Relaxed point defects in Sr2PbO4 (Pbam)

Each is one defect in a periodic cell, named by the atoms that it adds and removes. Nearby atoms may have rearranged, and its site needn't be the most stable one. Unless it was free, the lattice is the bulk crystal's, which may come from another functional.

Pb in place of one O atom (O47Pb13Sr24, charge -2), loosely relaxed in r2SCAN:
84
Lattice="6.1689 -10.1289 0 6.1689 10.1289 0 6.1689 0 10.5393" pbc="T T T"
O 5.575 -8.057 0.04
O 6.958 -1.972 -0.001
Pb 11.19 -0.772 0.002
Pb 6.152 0.016 0.003
O 2.192 2.847 0.02
O 6.89 8.096 0.025
Pb 1.231 0.847 0.164
O 4.47 -5.457 1.721
O 4.704 -0.451 1.742
O 7.511 0.535 1.736
O 7.906 5.54 1.722
Sr 5.66 -3.151 1.765
Sr 2.56 -1.967 1.773
Sr 8.685 -1.945 1.849
Sr 9.814 1.813 1.8
Sr 3.768 2.054 1.832
Sr 6.76 3.217 1.757
Sr 6.564 -6.626 1.882
Sr 5.732 6.738 1.892
O 4.614 4.486 2.036
O 7.75 -4.473 2.066
O 10.575 -0.521 2.237
O 8.453 -7.081 3.543
Pb 6.18 0.025 3.488
Pb 12.434 0.053 3.537
O 11.482 2.229 3.531
O 8.474 3.106 3.497
Pb 9.285 5.069 3.519
O 10.092 7.036 3.511
O 7.064 7.925 3.537
Pb 9.261 -5.083 3.601
O 10.066 -3.136 3.595
O 6.964 -1.931 3.551
O 5.437 1.999 3.552
O 4.805 -0.486 5.136
Sr 5.742 -3.233 5.243
O 7.583 0.526 5.231
Sr 9.783 1.826 5.223
Sr 6.675 3.264 5.248
O 10.683 4.596 5.225
O 7.89 5.537 5.23
Sr 9.758 -8.299 5.331
Sr 11.922 -3.237 5.284
Sr 8.867 -1.753 5.26
O 11.032 -0.459 5.338
Sr 12.823 3.237 5.305
Sr 8.807 8.335 5.275
O 10.662 -5.577 5.356
O 7.866 -4.581 5.356
O 13.892 0.522 5.567
Pb 6.16 0.01 6.925
Pb 9.277 -5.044 7.048
O 10.042 -3.062 7.047
O 7.01 -1.953 6.999
O 13.111 -1.984 7.023
Pb 12.39 0.02 7.044
O 5.433 2.025 7.007
O 11.582 1.992 7.021
O 8.488 3.1 6.973
Pb 9.287 5.061 6.957
O 10.093 7.011 6.971
O 8.512 -7.018 7.077
O 16.808 -0.493 8.168
O 13.956 -4.519 8.561
O 7.701 0.561 8.55
O 10.764 4.532 8.589
Sr 12.819 -6.768 8.69
Sr 14.865 -1.896 8.671
Sr 9.839 1.927 8.688
Sr 11.922 6.766 8.675
O 10.674 -5.531 8.798
Sr 11.835 -3.196 8.771
Sr 8.744 -1.799 8.79
O 10.945 -0.476 8.807
Sr 15.968 1.821 8.776
Sr 12.886 3.21 8.781
O 14.058 5.557 8.797
O 13.724 0.527 8.866
Pb 9.28 -5.061 10.526
O 10.04 -3.074 10.524
O 16.386 -2.769 10.51
O 11.56 2.03 10.534
O 14.699 3.082 10.535
Pb 9.259 5.096 10.5

Pb in place of one O atom (O47Pb13Sr24, charge +3, atomic moments summing to 0.8 μB), loosely relaxed in r2SCAN:
84
Lattice="6.1689 -10.1289 0 6.1689 10.1289 0 6.1689 0 10.5393" pbc="T T T"
O 5.593 -8.508 0.049
O 10.185 -2.952 0.004
O 6.951 -1.954 0.014
Pb 6.181 0.021 0.03
O 2.203 3.031 0.026
O 8.537 3.095 0.005
O 6.801 8.48 0.028
Pb 1.415 0.71 0.165
O 4.489 -5.54 1.744
O 7.915 -4.509 1.718
Sr 5.69 -3.201 1.747
Sr 6.748 3.261 1.742
O 4.483 4.562 1.702
O 7.895 5.615 1.746
Sr 6.6 -6.691 1.814
Sr 2.666 -1.944 1.766
Sr 8.67 -1.922 1.838
O 4.728 -0.446 1.771
O 7.562 0.519 1.764
Sr 9.735 1.835 1.802
Sr 3.799 2.049 1.801
Sr 5.737 6.819 1.839
O 10.748 -0.554 2.187
O 8.442 -7.023 3.468
O 10.107 -3.143 3.536
O 6.944 -1.966 3.529
O 13.195 -1.852 3.475
Pb 6.181 0.023 3.497
O 11.619 1.947 3.485
O 5.435 2.021 3.533
O 8.495 3.122 3.508
Pb 9.285 5.078 3.528
O 10.077 7.034 3.515
Pb 9.271 -5.067 3.562
Pb 12.203 -0.04 3.798
O 4.799 -0.472 5.207
O 7.593 0.525 5.22
Sr 6.658 3.263 5.247
O 7.879 5.608 5.245
Sr 9.746 -8.289 5.271
O 10.656 -5.591 5.275
O 7.878 -4.552 5.267
Sr 11.894 -3.259 5.309
Sr 5.723 -3.233 5.251
Sr 8.791 -1.834 5.264
O 13.717 0.519 5.312
Sr 9.715 1.862 5.294
Sr 12.837 3.247 5.292
O 10.672 4.545 5.251
Sr 8.837 8.335 5.29
O 10.903 -0.498 5.425
Pb 6.213 0.031 6.909
O 8.479 -7.016 7.029
Pb 9.275 -5.063 7.026
O 10.077 -3.114 7.032
O 13.119 -1.955 7.002
O 6.993 -1.927 7.027
O 5.409 1.976 7.015
O 11.593 1.996 7.009
O 8.461 3.165 7.022
Pb 9.275 5.084 6.981
O 10.093 6.993 7.02
Pb 12.366 0.026 7.139
O 16.897 -0.544 8.361
O 7.757 0.605 8.589
Sr 12.815 -6.833 8.71
Sr 14.831 -1.929 8.722
Sr 8.815 -1.806 8.735
Sr 15.913 1.854 8.733
Sr 9.877 1.96 8.715
Sr 11.925 6.814 8.698
O 10.677 -5.584 8.8
O 14.072 -4.53 8.837
Sr 11.851 -3.229 8.804
O 10.96 -0.472 8.826
O 13.756 0.521 8.818
Sr 12.877 3.244 8.801
O 10.645 4.563 8.84
O 14.056 5.583 8.795
Pb 9.283 -5.059 10.523
O 10.042 -3.085 10.524
Pb 17.2 -0.674 10.525
O 11.602 2.011 10.537
Pb 9.273 5.095 10.531

Pb in place of one O atom (O47Pb13Sr24, charge -1, atomic moments summing to 0.8 μB), loosely relaxed in r2SCAN:
84
Lattice="6.1689 -10.1289 0 6.1689 10.1289 0 6.1689 0 10.5393" pbc="T T T"
O 5.574 -8.075 0.047
O 6.96 -1.969 0.004
Pb 6.165 0.017 0.01
O 2.183 2.843 0.031
O 6.883 8.145 0.009
Pb 1.232 0.842 0.217
O 4.475 -5.477 1.735
Sr 2.585 -1.943 1.748
O 4.714 -0.444 1.745
O 7.529 0.528 1.738
O 7.903 5.571 1.736
Sr 5.671 -3.152 1.768
Sr 8.694 -1.954 1.848
Sr 9.803 1.805 1.776
Sr 3.777 2.075 1.822
Sr 6.767 3.222 1.759
Sr 6.594 -6.615 1.876
Sr 5.72 6.756 1.865
O 4.626 4.502 2.03
O 7.761 -4.465 2.07
O 10.593 -0.524 2.28
O 8.456 -7.072 3.539
O 6.96 -1.932 3.55
Pb 6.187 0.026 3.495
O 11.55 2.115 3.523
O 8.5 3.099 3.491
Pb 9.286 5.073 3.511
O 10.075 7.049 3.506
O 7.048 8.068 3.522
Pb 9.274 -5.076 3.599
O 10.095 -3.131 3.602
Pb 12.315 -0.003 3.635
O 5.442 1.998 3.55
O 4.798 -0.475 5.143
Sr 5.74 -3.239 5.237
O 7.588 0.524 5.241
Sr 9.752 1.833 5.245
Sr 6.671 3.259 5.244
O 10.686 4.567 5.197
O 7.88 5.561 5.196
Sr 9.757 -8.299 5.317
Sr 11.912 -3.252 5.308
Sr 8.843 -1.78 5.267
Sr 12.841 3.236 5.313
Sr 8.83 8.35 5.281
O 10.669 -5.583 5.353
O 7.871 -4.575 5.353
O 10.984 -0.472 5.383
O 13.812 0.526 5.452
Pb 6.161 0.013 6.924
Pb 9.284 5.061 6.949
Pb 9.282 -5.053 7.045
O 10.057 -3.076 7.046
O 13.119 -1.96 7.008
O 7.006 -1.949 7.002
O 5.431 2.019 7.005
O 11.58 1.985 7.014
O 8.483 3.104 6.964
O 10.095 7.002 6.953
O 8.509 -7.03 7.07
Pb 12.385 0.026 7.085
O 10.642 9.62 8.173
O 13.952 -4.517 8.538
O 7.688 0.562 8.604
O 10.761 4.528 8.571
Sr 12.825 -6.778 8.69
Sr 14.867 -1.922 8.684
Sr 9.829 1.932 8.703
Sr 11.918 6.764 8.666
O 10.673 -5.541 8.799
Sr 11.84 -3.195 8.776
Sr 8.752 -1.795 8.781
O 10.949 -0.472 8.815
O 13.736 0.524 8.847
Sr 15.971 1.819 8.774
Sr 12.883 3.21 8.781
O 14.063 5.557 8.795
Pb 9.284 -5.06 10.524
O 10.045 -3.079 10.526
O 16.396 -2.79 10.514
Pb 17.326 -0.769 10.514
O 11.576 2.026 10.532
O 14.701 3.092 10.537
Pb 9.263 5.1 10.493

Pb in place of one Sr atom (O48Pb13Sr23, charge +2), loosely relaxed in r2SCAN:
84
Lattice="6.1689 -10.1289 0 6.1689 10.1289 0 6.1689 0 10.5393" pbc="T T T"
Pb 9.228 -5.064 0.001
O 3.928 -3.148 0.003
O 10.038 -3.107 0.042
O 7.013 -1.951 0.005
Pb 0.041 0.006 0.014
O 8.463 3.112 0.004
O 6.999 8.157 0.018
O 2.092 3.097 0.146
O 5.498 -8.046 0.15
Pb 6.643 -6.898 1.754
O 4.712 -5.688 1.756
O 7.704 -4.781 1.753
Sr 5.731 -3.236 1.754
Sr 2.652 -1.864 1.754
Sr 8.822 -1.72 1.755
O 4.788 -0.528 1.755
O 10.979 -0.449 1.756
O 1.4 0.545 1.756
O 7.55 0.559 1.754
Sr 3.57 1.788 1.754
Sr 9.724 1.867 1.755
Sr 6.629 3.21 1.754
O 4.404 4.525 1.755
O 7.961 5.544 1.756
Sr 5.722 6.871 1.754
O 8.261 -7.032 3.363
O 11.667 2.082 3.358
Pb 9.227 -5.063 3.507
O 10.038 -3.107 3.466
O 7.012 -1.953 3.503
O 13.168 -1.972 3.491
Pb 6.17 -0.003 3.514
Pb 12.38 0.005 3.499
O 5.334 1.956 3.513
O 8.462 3.112 3.504
O 10.098 6.981 3.505
Pb 9.263 5.056 3.566
O 10.586 -5.633 5.202
O 7.852 -4.577 5.229
Sr 11.873 -3.237 5.244
O 10.948 -0.438 5.182
O 13.716 0.529 5.241
Sr 9.699 -8.308 5.256
Sr 5.719 -3.219 5.278
Sr 8.798 -1.805 5.261
O 4.778 -0.517 5.277
O 7.558 0.537 5.274
Sr 9.717 1.854 5.26
Sr 6.621 3.217 5.266
Sr 12.776 3.26 5.286
O 10.632 4.538 5.299
O 7.853 5.573 5.28
Sr 8.796 8.283 5.267
O 8.433 -7.029 7.016
Pb 9.239 -5.07 7.003
O 10.071 -3.123 6.996
O 6.979 -1.942 7.044
O 13.148 -1.941 7.003
Pb 6.17 0.014 7.025
Pb 12.337 0.015 7.02
O 5.328 1.956 7.025
O 11.496 1.957 7.025
O 8.432 3.099 7.033
Pb 9.239 5.058 7.041
O 10.071 7.005 7.051
Sr 12.776 -6.867 8.762
O 10.629 -5.588 8.75
O 14.022 -4.574 8.817
Sr 11.889 -3.217 8.769
Sr 8.796 -1.845 8.779
Sr 14.968 -1.804 8.785
O 10.947 -0.516 8.771
O 7.545 0.528 8.81
O 13.726 0.536 8.774
Sr 9.699 1.822 8.792
Sr 15.884 1.852 8.788
Sr 12.788 3.217 8.782
O 10.585 4.497 8.844
O 14.024 5.573 8.767
Sr 11.872 6.891 8.803
O 17.12 -0.439 8.865
Pb 9.26 -5.072 10.484
Pb 12.337 -0.001 10.534
O 11.502 1.957 10.535
